Relaxed structures from a DFT study of an O dangling bond (backed by one Ge) near the interface of GeO2 on Ge(001)

They can include metastable forms and reference structures, such as a clean host or a free molecule. Learned potentials proposed many of the starting structures, and made any amorphous part.

A periodic cell (Ge124H5O63, charge -1), relaxed in r2SCAN:
192
Lattice="11.3532 0 0 0 11.3532 0 0.4811 -0.3806 28.5721" pbc="T T T"
H 4.377 9.246 0.048
O 5.022 4.838 0.116
O 5.813 0.567 0.605
O 3.179 2.828 0.824
O 8.58 8.222 0.798
H 11.167 5.438 1.031
Ge 2.034 7.416 1.248
Ge 7.237 1.375 1.306
Ge 9.772 9.466 1.298
Ge 1.971 1.641 1.386
Ge 4.295 4.028 1.511
Ge 10.197 4.358 1.505
Ge 3.867 9.146 1.466
Ge 7.459 7.096 1.658
Ge 0.21 8.386 2.636
Ge 8.619 11.186 2.641
Ge 0.195 2.743 2.73
Ge 2.949 5.635 2.736
Ge 3.056 11.171 2.665
Ge 5.932 2.787 2.825
Ge 5.739 8.345 2.849
Ge 8.759 5.582 3.017
Ge 4.491 1.248 4.134
Ge 10.084 1.263 4.077
Ge 1.533 9.877 4.128
Ge 1.559 4.191 4.178
Ge 7.194 9.855 4.158
Ge 7.27 4.166 4.314
Ge 4.401 6.903 4.272
Ge 10.228 7.042 4.254
Ge 3.029 2.719 5.52
Ge 8.718 2.684 5.597
Ge 2.966 8.421 5.571
Ge 8.685 8.454 5.559
Ge 0.123 11.251 5.577
Ge 5.855 11.252 5.644
Ge 5.82 5.543 5.708
Ge 0.21 5.578 5.675
Ge 1.576 1.33 6.96
Ge 10.109 4.136 7.027
Ge 7.277 7.026 7.006
Ge 4.406 9.82 7.011
Ge 10.074 9.844 7.036
Ge 7.288 1.304 7.051
Ge 4.4 4.097 7.061
Ge 1.612 7.002 7.068
Ge 2.982 -0.093 8.393
Ge 0.187 2.729 8.437
Ge 8.674 5.58 8.408
Ge 0.148 8.408 8.445
Ge 5.845 8.417 8.439
Ge 8.681 -0.104 8.489
Ge 5.851 2.708 8.461
Ge 3.014 5.562 8.48
Ge 4.393 1.298 9.85
Ge 7.265 4.175 9.838
Ge 1.59 9.835 9.829
Ge 10.127 1.319 9.881
Ge 1.58 4.14 9.894
Ge 4.452 6.988 9.881
Ge 10.074 6.979 9.862
Ge 7.241 9.83 9.896
Ge 8.701 2.787 11.248
Ge 0.199 -0.126 11.276
Ge 5.774 -0.116 11.287
Ge 3.016 2.719 11.309
Ge 5.851 5.55 11.296
Ge 11.491 5.566 11.283
Ge 3.018 8.439 11.26
Ge 8.663 8.394 11.303
Ge 7.198 1.396 12.581
Ge 1.583 7.012 12.638
Ge 1.621 1.258 12.726
Ge 4.422 4.157 12.742
Ge 10.098 4.158 12.747
Ge 7.234 6.971 12.731
Ge 10.13 9.814 12.687
Ge 4.378 9.839 12.776
Ge 8.625 -0.031 13.894
Ge 11.558 2.682 14.094
Ge 2.959 5.608 14.085
Ge 11.585 8.39 14.134
Ge 5.846 2.724 14.155
Ge 8.676 5.6 14.167
Ge 5.775 8.367 14.152
Ge 2.988 -0.109 14.289
Ge 7.312 9.859 15.313
Ge 10.053 1.247 15.395
Ge 1.627 4.117 15.49
Ge 7.26 4.163 15.578
Ge 4.261 7.024 15.624
Ge 10.181 6.959 15.567
Ge 4.514 1.277 15.677
Ge 1.555 9.779 15.745
Ge 9.158 8.933 16.577
Ge 10.874 10.755 16.742
Ge 8.94 2.882 16.82
Ge 6.032 -0.221 16.9
Ge 11.36 5.263 16.898
Ge 5.631 5.459 16.878
Ge 3.317 3.05 16.95
O 10.109 4.091 17.328
Ge 2.963 8.422 17.308
O 4.471 4.278 17.538
H 6.935 0.629 17.791
O 6.386 6.473 18.129
H 0.602 5.65 18.231
O 8.4 8.809 18.184
O 10.744 0.13 18.364
O 8.441 2.166 18.36
O 2.453 2.522 18.39
Ge 4.729 9.739 18.412
O 2.094 7.479 18.608
O 10.692 7.507 19.333
O 4 11.092 19.268
O 6.726 3.939 19.562
O 5.555 8.754 19.639
Ge 6.349 7.199 19.728
Ge 9.188 8.365 19.681
O 1.072 9.782 19.746
Ge 0.956 8.039 19.836
Ge 8.207 3.022 19.869
Ge 11.008 10.804 19.949
Ge 2.547 2.919 20.107
O 9.605 4.003 20.201
O 3.863 4.031 20.317
O 7.959 7.393 20.432
O 1.088 3.782 20.476
O 9.669 9.814 20.541
Ge 5.492 4.403 20.751
Ge 3.918 0.242 20.941
O 2.629 1.401 20.945
O 5.536 6.148 20.868
O 11.299 0.789 20.977
O 7.972 1.901 21.179
O 5.496 0.86 21.328
Ge 10.93 3.898 21.34
O 1.261 7.596 21.494
O 3.543 10.183 21.88
O 10.873 5.463 22.072
Ge 6.519 1.981 22.181
O 6.011 3.653 22.233
O 10.64 2.78 22.634
O 5.748 8.409 22.594
Ge 11.149 1.105 22.703
Ge 0.447 6.724 22.797
Ge 4.454 9.471 23.181
O 9.907 0.03 23.256
O 3.454 2.677 23.358
O 10.49 7.567 23.648
O 7.757 6.433 23.734
O 1.132 0.895 23.777
O 6.994 1.513 23.772
Ge 6.164 7.179 23.803
O 1.729 6.23 23.879
O 4.734 6.14 23.962
O 3.255 8.585 24.087
O 5.036 10.799 24.157
Ge 2.248 2.187 24.385
Ge 3.228 6.889 24.529
Ge 9.293 6.714 24.639
Ge 6.55 0.102 24.682
O 7.908 10.346 24.733
O 1.078 3.486 24.842
Ge 9.516 -0.274 24.935
O 10.104 5.237 25.116
O 6.061 8.241 25.207
O 10.535 9.796 25.533
H 9.52 0.953 25.819
O 2.834 1.439 25.913
Ge 11.33 4.239 25.911
O 8.779 7.629 26.065
O 6.387 0.692 26.323
O 3.101 6.708 26.271
Ge 7.136 8.035 26.55
O 1.774 10.076 26.564
O 10.409 2.986 26.759
O 11.779 7.69 26.93
Ge 11.547 9.42 26.878
Ge 2.667 0.15 27.02
O 0.884 5.061 27.195
O 6.422 6.631 27.309
Ge 1.735 6.593 27.382
O 6.925 9.466 27.541
O 8.133 4.348 27.636
O 4.19 10.784 27.555
Ge 5.929 10.938 27.58
Ge 9.392 3.23 28.167
O 1.773 0.694 28.446
Ge 6.972 5.407 28.431
O 10.796 9.905 28.398
O 8.636 1.662 28.517

A periodic cell (Ge124H5O63, charge +1), relaxed in r2SCAN:
192
Lattice="11.3532 0 0 0 11.3532 0 0.4811 -0.3806 28.5721" pbc="T T T"
H 4.39 9.234 0.028
O 5.033 4.817 0.102
O 5.815 0.548 0.602
O 3.178 2.822 0.828
O 8.583 8.22 0.795
H 11.176 5.432 1.02
Ge 2.03 7.405 1.217
Ge 7.233 1.37 1.278
Ge 9.775 9.464 1.274
Ge 1.966 1.635 1.373
Ge 3.868 9.135 1.441
Ge 4.299 4.022 1.493
Ge 10.195 4.353 1.472
Ge 7.459 7.084 1.629
Ge 0.217 8.375 2.63
Ge 8.624 11.188 2.635
Ge 0.186 2.743 2.718
Ge 2.946 5.64 2.73
Ge 3.063 11.159 2.653
Ge 5.934 2.775 2.824
Ge 5.742 8.342 2.833
Ge 8.761 5.572 2.998
Ge 4.493 1.238 4.114
Ge 10.088 1.259 4.064
Ge 1.537 9.87 4.111
Ge 7.197 9.852 4.132
Ge 1.56 4.184 4.154
Ge 10.226 7.033 4.229
Ge 7.275 4.161 4.297
Ge 4.409 6.899 4.254
Ge 3.03 2.713 5.518
Ge 8.723 2.678 5.597
Ge 2.968 8.415 5.569
Ge 8.685 8.446 5.554
Ge 0.128 11.244 5.573
Ge 5.858 11.241 5.642
Ge 5.823 5.538 5.703
Ge 0.215 5.576 5.669
Ge 1.578 1.322 6.949
Ge 7.289 1.297 7.037
Ge 4.404 4.093 7.047
Ge 10.117 4.132 7.013
Ge 7.28 7.018 6.995
Ge 4.409 9.812 6.999
Ge 10.075 9.839 7.019
Ge 1.615 6.997 7.056
Ge 2.984 -0.099 8.399
Ge 0.191 2.721 8.442
Ge 8.681 5.576 8.413
Ge 0.149 8.406 8.449
Ge 5.848 8.409 8.443
Ge 8.684 -0.113 8.493
Ge 5.851 2.703 8.465
Ge 3.017 5.554 8.484
Ge 4.395 1.292 9.845
Ge 7.267 4.171 9.831
Ge 1.591 9.832 9.825
Ge 10.127 1.313 9.875
Ge 1.582 4.133 9.889
Ge 4.452 6.985 9.876
Ge 10.079 6.978 9.856
Ge 7.243 9.823 9.89
Ge 0.198 -0.131 11.291
Ge 5.777 -0.12 11.298
Ge 3.016 2.711 11.323
Ge 8.7 2.781 11.259
Ge 5.855 5.549 11.307
Ge 11.498 5.563 11.295
Ge 3.019 8.435 11.275
Ge 8.667 8.388 11.315
Ge 7.203 1.385 12.585
Ge 1.588 7.006 12.645
Ge 1.624 1.247 12.732
Ge 4.428 4.15 12.74
Ge 10.101 4.156 12.745
Ge 7.235 6.972 12.734
Ge 10.139 9.8 12.691
Ge 4.379 9.837 12.777
Ge 8.628 -0.044 13.914
Ge 11.561 2.683 14.114
Ge 2.968 5.6 14.108
Ge 5.85 2.716 14.173
Ge 8.68 5.596 14.186
Ge 0.238 8.38 14.157
Ge 5.775 8.363 14.172
Ge 2.989 -0.115 14.311
Ge 7.303 9.857 15.33
Ge 10.055 1.244 15.396
Ge 1.622 4.121 15.502
Ge 7.256 4.165 15.58
Ge 4.257 7.031 15.635
Ge 10.179 6.96 15.583
Ge 4.517 1.272 15.685
Ge 1.555 9.776 15.755
Ge 9.151 8.934 16.604
Ge 8.931 2.874 16.836
Ge 10.871 10.761 16.765
Ge 6.03 -0.222 16.928
Ge 11.358 5.263 16.934
Ge 5.635 5.465 16.909
Ge 3.311 3.046 16.975
O 10.109 4.08 17.312
Ge 2.959 8.42 17.339
O 4.468 4.28 17.535
H 6.938 0.637 17.805
O 6.371 6.486 18.152
O 8.396 8.801 18.203
H 0.595 5.619 18.276
O 10.749 0.139 18.376
O 8.426 2.164 18.366
O 2.451 2.514 18.406
Ge 4.726 9.742 18.445
O 2.079 7.461 18.603
O 3.993 -0.247 19.273
O 10.687 7.499 19.333
O 6.738 3.952 19.576
Ge 9.189 8.361 19.703
O 5.552 8.758 19.663
O 1.072 9.77 19.718
Ge 6.346 7.203 19.763
Ge 0.949 8.029 19.844
Ge 8.213 3.027 19.882
Ge 11.018 10.799 19.96
Ge 2.554 2.927 20.124
O 9.63 3.988 20.18
O 3.877 4.034 20.301
O 1.101 3.797 20.487
O 7.959 7.393 20.454
O 9.678 9.813 20.549
Ge 5.498 4.401 20.767
O 5.538 6.145 20.896
Ge 3.926 0.246 20.954
O 11.327 0.782 20.983
O 2.648 1.419 20.977
O 7.986 1.904 21.188
O 5.512 0.848 21.329
Ge 10.936 3.902 21.343
O 1.258 7.599 21.501
O 3.537 10.183 21.876
O 10.863 5.468 22.066
Ge 6.531 1.97 22.186
O 5.999 3.634 22.246
O 10.648 2.779 22.634
O 5.737 8.406 22.584
Ge 11.14 1.101 22.704
Ge 0.436 6.726 22.801
O 9.898 0.023 23.246
Ge 4.447 9.467 23.178
O 3.436 2.643 23.359
O 10.477 7.57 23.644
O 7.746 6.425 23.725
O 1.12 0.888 23.787
O 7 1.503 23.777
Ge 6.152 7.17 23.788
O 1.714 6.23 23.887
O 4.721 6.133 23.951
O 3.244 8.584 24.082
O 5.024 10.798 24.154
Ge 2.219 2.171 24.406
Ge 3.221 6.888 24.519
Ge 9.28 6.71 24.627
Ge 6.543 0.089 24.677
O 7.898 10.33 24.73
O 1.092 3.5 24.833
Ge 9.503 -0.284 24.925
O 10.099 5.234 25.099
O 6.045 8.234 25.193
O 10.524 9.786 25.522
H 9.508 0.942 25.809
O 2.83 1.446 25.925
Ge 11.323 4.243 25.892
O 8.767 7.613 26.062
O 6.378 0.683 26.32
O 3.098 6.708 26.265
Ge 7.123 8.03 26.531
O 1.771 10.073 26.549
O 10.414 2.975 26.736
O 11.766 7.689 26.939
Ge 11.542 9.419 26.859
Ge 2.663 0.141 27.015
O 0.873 5.056 27.187
O 6.401 6.63 27.3
Ge 1.724 6.586 27.354
O 6.91 9.45 27.538
O 8.137 4.346 27.606
O 4.181 10.785 27.574
Ge 5.923 10.926 27.569
Ge 9.389 3.223 28.131
O 1.766 0.685 28.442
Ge 6.972 5.4 28.396
O 10.801 9.909 28.388
O 8.629 1.66 28.497

A periodic cell (Ge124H5O63, charge +1), relaxed in r2SCAN:
192
Lattice="11.3532 0 0 0 11.3532 0 0.4811 -0.3806 28.5721" pbc="T T T"
O 4.991 4.852 0.103
H 4.385 9.243 0.084
O 5.786 0.56 0.595
O 3.172 2.832 0.809
O 8.58 8.228 0.778
H 11.117 5.409 0.944
Ge 7.208 1.366 1.328
Ge 2.043 7.451 1.319
Ge 9.75 9.48 1.311
Ge 1.988 1.659 1.444
Ge 4.284 4.038 1.512
Ge 10.18 4.361 1.549
Ge 3.884 9.17 1.508
Ge 7.447 7.127 1.661
Ge 0.19 8.412 2.659
Ge 3.063 11.183 2.711
Ge 8.604 11.191 2.66
Ge 0.189 2.749 2.759
Ge 5.918 2.8 2.833
Ge 2.95 5.631 2.76
Ge 5.743 8.359 2.886
Ge 8.739 5.612 3.03
Ge 10.075 1.263 4.093
Ge 4.495 1.264 4.164
Ge 1.556 4.198 4.203
Ge 1.528 9.884 4.153
Ge 7.194 9.865 4.19
Ge 7.267 4.172 4.321
Ge 4.401 6.905 4.292
Ge 10.22 7.055 4.271
Ge 3.025 2.726 5.542
Ge 8.714 2.691 5.606
Ge 2.964 8.423 5.587
Ge 8.683 8.461 5.582
Ge 0.118 11.257 5.595
Ge 5.82 5.542 5.723
Ge 0.202 5.586 5.689
Ge 5.855 11.261 5.669
Ge 1.574 1.332 6.975
Ge 10.106 4.138 7.037
Ge 7.277 7.027 7.019
Ge 4.404 9.823 7.024
Ge 7.291 1.312 7.066
Ge 4.401 4.1 7.076
Ge 1.611 7.004 7.079
Ge 10.075 9.848 7.053
Ge 2.979 -0.094 8.403
Ge 0.185 2.731 8.444
Ge 8.673 5.58 8.417
Ge 5.844 8.418 8.447
Ge 8.683 -0.1 8.499
Ge 5.852 2.711 8.472
Ge 3.014 5.563 8.488
Ge 0.149 8.409 8.454
Ge 7.268 4.176 9.847
Ge 1.592 9.832 9.839
Ge 4.395 1.295 9.852
Ge 10.131 1.319 9.887
Ge 1.582 4.137 9.897
Ge 4.455 6.985 9.884
Ge 10.078 6.977 9.865
Ge 7.244 9.83 9.899
Ge 8.707 2.787 11.249
Ge 0.2 -0.129 11.279
Ge 5.777 -0.117 11.285
Ge 3.021 2.716 11.308
Ge 5.852 5.548 11.301
Ge 11.497 5.562 11.282
Ge 3.023 8.431 11.261
Ge 8.665 8.39 11.299
Ge 7.2 1.397 12.574
Ge 1.594 6.997 12.637
Ge 1.629 1.252 12.72
Ge 4.425 4.151 12.743
Ge 10.107 4.157 12.744
Ge 7.242 6.967 12.729
Ge 10.13 9.807 12.682
Ge 4.388 9.828 12.768
Ge 8.619 -0.038 13.88
Ge 11.573 2.682 14.082
Ge 2.968 5.595 14.095
Ge 5.787 8.363 14.147
Ge 11.588 8.374 14.115
Ge 5.856 2.724 14.152
Ge 8.683 5.595 14.163
Ge 2.999 -0.124 14.269
Ge 7.317 9.855 15.313
Ge 10.057 1.245 15.357
Ge 1.631 4.104 15.502
Ge 7.264 4.169 15.58
Ge 4.284 7.014 15.621
Ge 10.192 6.952 15.559
Ge 4.53 1.252 15.651
Ge 1.565 9.759 15.71
Ge 9.174 8.932 16.556
Ge 10.896 10.754 16.678
Ge 8.949 2.874 16.787
Ge 3.348 3.017 16.92
Ge 11.357 5.251 16.895
Ge 5.64 5.458 16.904
Ge 6.034 11.12 16.907
O 10.104 4.079 17.335
Ge 2.957 8.387 17.274
O 4.506 4.231 17.53
H 6.917 0.614 17.822
H 0.589 5.606 18.241
O 6.342 6.428 18.231
O 8.417 8.804 18.172
O 10.836 0.158 18.306
O 8.472 2.164 18.354
O 2.581 2.439 18.423
Ge 4.691 9.729 18.395
O 2.114 7.372 18.554
O 3.942 -0.241 19.245
O 10.676 7.439 19.362
O 6.764 3.931 19.605
O 1.134 9.674 19.612
Ge 9.207 8.378 19.664
O 5.484 8.756 19.669
Ge 8.274 3.048 19.833
Ge 6.348 7.238 19.782
Ge 0.974 7.939 19.765
Ge 11.117 10.739 19.828
Ge 2.667 3.014 20.061
O 9.664 4.031 20.207
O 3.857 4.268 20.287
O 1.154 3.777 20.452
O 7.957 7.489 20.473
O 9.757 9.835 20.486
Ge 5.521 4.434 20.753
Ge 4.012 0.266 20.896
O 11.598 0.652 20.909
O 5.69 6.154 21.018
O 3.014 1.685 21.164
O 8.09 1.95 21.186
O 5.668 0.638 21.337
Ge 11.003 3.887 21.309
O 1.273 7.532 21.447
O 3.466 10.308 21.9
Ge 6.603 1.897 22.102
O 5.797 3.455 22.184
O 10.941 5.349 22.22
Ge 11.182 1 22.546
O 10.776 2.68 22.56
O 5.679 8.497 22.57
Ge 0.425 6.752 22.772
O 9.996 -0.061 23.184
Ge 4.398 9.559 23.164
O 10.409 7.607 23.523
O 1.248 0.759 23.63
O 7.012 1.52 23.744
O 7.675 6.477 23.666
Ge 6.084 7.237 23.746
O 4.638 6.218 23.927
O 1.641 6.355 23.974
O 3.197 8.695 24.087
O 4.996 10.891 24.143
O 2.066 3.628 24.257
Ge 9.203 6.816 24.538
Ge 3.175 7.01 24.555
O 7.907 10.344 24.637
Ge 6.554 0.108 24.653
Ge 1.948 1.904 24.672
Ge 9.511 -0.301 24.863
O 0.717 3.293 24.947
O 10.016 5.331 25.073
O 6.021 8.278 25.174
O 10.519 9.792 25.508
H 9.534 0.976 25.681
O 2.912 1.356 25.952
O 8.742 7.688 25.99
Ge 11.129 4.475 26.07
O 6.416 0.675 26.304
O 3.126 6.848 26.298
Ge 7.093 8.025 26.517
O 1.693 10.138 26.485
O 10.364 3.099 26.816
O 11.773 7.7 26.934
Ge 11.492 9.419 26.887
Ge 2.705 0.024 27.132
O 1.011 5.111 27.091
O 6.408 6.603 27.243
Ge 1.792 6.693 27.442
O 4.248 10.669 27.448
O 6.965 9.453 27.518
Ge 5.986 10.918 27.572
O 8.116 4.374 27.669
Ge 9.317 3.231 28.26
Ge 6.934 5.436 28.445
O 10.777 9.932 28.397
O 1.819 0.673 28.473
O 8.579 1.646 28.499

A periodic cell (Ge124H5O63, net moment 1 μB), relaxed in r2SCAN:
192
Lattice="11.3532 0 0 0 11.3532 0 0.4811 -0.3806 28.5721" pbc="T T T"
H 4.377 9.252 0.045
O 5.018 4.83 0.109
O 5.804 0.565 0.601
O 3.17 2.826 0.826
O 8.575 8.222 0.796
H 11.164 5.434 1.026
Ge 2.03 7.418 1.243
Ge 7.227 1.373 1.299
Ge 9.766 9.468 1.288
Ge 1.967 1.641 1.4
Ge 4.289 4.027 1.504
Ge 10.191 4.356 1.5
Ge 3.865 9.148 1.461
Ge 7.454 7.094 1.65
Ge 0.206 8.386 2.635
Ge 8.614 11.187 2.64
Ge 0.185 2.745 2.735
Ge 2.944 5.637 2.735
Ge 3.058 11.168 2.673
Ge 5.926 2.785 2.826
Ge 5.736 8.347 2.846
Ge 8.754 5.582 3.013
Ge 4.491 1.247 4.134
Ge 10.079 1.261 4.075
Ge 1.53 9.874 4.126
Ge 1.556 4.191 4.173
Ge 10.224 7.041 4.246
Ge 7.192 9.855 4.152
Ge 7.268 4.165 4.309
Ge 4.4 6.902 4.267
Ge 3.026 2.719 5.523
Ge 8.715 2.683 5.598
Ge 2.963 8.419 5.573
Ge 8.682 8.452 5.559
Ge 0.121 11.249 5.579
Ge 5.855 11.249 5.648
Ge 5.818 5.542 5.708
Ge 0.208 5.58 5.675
Ge 1.574 1.328 6.958
Ge 7.287 1.303 7.049
Ge 10.11 4.135 7.022
Ge 7.276 7.023 7.003
Ge 4.404 9.817 7.007
Ge 10.072 9.843 7.032
Ge 4.399 4.096 7.058
Ge 1.61 7.001 7.066
Ge 2.981 -0.095 8.396
Ge 0.186 2.727 8.439
Ge 8.675 5.579 8.411
Ge 0.146 8.408 8.448
Ge 5.844 8.415 8.441
Ge 8.681 -0.106 8.493
Ge 5.849 2.707 8.464
Ge 3.013 5.559 8.483
Ge 4.393 1.296 9.848
Ge 7.265 4.175 9.836
Ge 1.589 9.834 9.829
Ge 10.127 1.317 9.879
Ge 1.579 4.137 9.892
Ge 4.451 6.987 9.879
Ge 10.075 6.979 9.86
Ge 7.24 9.828 9.894
Ge 0.197 -0.127 11.282
Ge 5.774 -0.117 11.291
Ge 3.016 2.716 11.314
Ge 8.701 2.786 11.252
Ge 5.852 5.55 11.3
Ge 11.493 5.565 11.288
Ge 3.018 8.437 11.266
Ge 8.664 8.392 11.307
Ge 7.2 1.392 12.581
Ge 1.586 7.008 12.641
Ge 1.623 1.254 12.727
Ge 4.425 4.154 12.74
Ge 10.1 4.158 12.746
Ge 7.234 6.972 12.731
Ge 10.133 9.808 12.688
Ge 4.379 9.837 12.776
Ge 8.625 -0.037 13.899
Ge 11.562 2.683 14.099
Ge 2.964 5.604 14.095
Ge 11.587 8.386 14.141
Ge 5.85 2.722 14.16
Ge 8.678 5.601 14.172
Ge 5.776 8.366 14.16
Ge 2.989 -0.114 14.295
Ge 7.309 9.859 15.32
Ge 10.056 1.246 15.388
Ge 1.626 4.117 15.496
Ge 7.258 4.167 15.577
Ge 4.262 7.026 15.628
Ge 10.18 6.962 15.571
Ge 4.518 1.272 15.673
Ge 1.555 9.777 15.746
Ge 9.158 8.937 16.585
Ge 10.877 10.761 16.745
Ge 8.94 2.88 16.815
Ge 6.03 -0.221 16.912
Ge 11.359 5.265 16.908
Ge 5.633 5.462 16.893
Ge 3.321 3.043 16.952
O 10.11 4.087 17.32
Ge 2.959 8.415 17.316
O 4.474 4.273 17.535
H 6.932 0.633 17.801
H 0.599 5.638 18.245
O 6.374 6.475 18.151
O 8.402 8.809 18.191
O 10.759 0.142 18.364
O 8.441 2.165 18.353
O 2.48 2.495 18.4
Ge 4.72 9.739 18.421
O 2.093 7.457 18.601
O 3.984 -0.253 19.266
O 10.69 7.497 19.336
O 6.737 3.94 19.565
Ge 6.35 7.209 19.748
Ge 9.194 8.37 19.688
O 5.543 8.758 19.652
O 1.083 9.764 19.71
Ge 0.958 8.023 19.831
Ge 8.223 3.028 19.86
Ge 11.032 10.796 19.94
Ge 2.571 2.937 20.102
O 9.624 4.004 20.184
O 3.867 4.075 20.308
O 7.96 7.411 20.446
O 1.103 3.784 20.469
O 9.688 9.82 20.538
Ge 5.503 4.406 20.753
Ge 3.941 0.24 20.941
O 5.567 6.147 20.901
O 11.373 0.766 20.975
O 2.71 1.463 21.013
O 8.004 1.903 21.17
O 5.537 0.809 21.337
Ge 10.943 3.901 21.33
O 1.26 7.597 21.494
O 3.532 10.194 21.882
O 10.879 5.456 22.076
Ge 6.55 1.958 22.165
O 5.985 3.612 22.226
O 10.656 2.769 22.614
O 5.736 8.418 22.59
Ge 11.158 1.096 22.687
Ge 0.443 6.728 22.797
O 9.922 0.018 23.238
Ge 4.445 9.479 23.182
O 3.425 2.691 23.424
O 10.48 7.569 23.639
O 7.746 6.437 23.726
O 1.143 0.898 23.772
O 7.009 1.508 23.765
Ge 6.153 7.183 23.794
O 1.721 6.237 23.886
O 4.722 6.146 23.957
O 3.245 8.596 24.09
O 5.027 10.812 24.155
Ge 2.189 2.186 24.449
Ge 3.221 6.901 24.53
Ge 9.28 6.722 24.631
Ge 6.551 0.098 24.674
O 7.907 10.34 24.714
O 1.05 3.501 24.845
Ge 9.512 -0.279 24.917
O 10.088 5.243 25.111
O 6.051 8.244 25.2
O 10.526 9.792 25.523
H 9.518 0.956 25.791
Ge 11.304 4.259 25.923
O 2.802 1.465 25.959
O 8.769 7.631 26.061
O 6.39 0.689 26.316
O 3.098 6.714 26.273
Ge 7.125 8.034 26.543
O 1.758 10.091 26.546
O 10.401 2.989 26.761
O 11.774 7.695 26.926
Ge 11.536 9.422 26.869
Ge 2.657 0.144 27.04
O 0.879 5.068 27.195
O 6.409 6.631 27.303
Ge 1.731 6.601 27.379
O 6.917 9.463 27.538
O 4.188 10.784 27.544
O 8.129 4.35 27.631
Ge 5.927 10.937 27.572
Ge 9.38 3.228 28.166
Ge 6.963 5.407 28.422
O 10.788 9.908 28.39
O 1.767 0.67 28.471
O 8.624 1.66 28.512
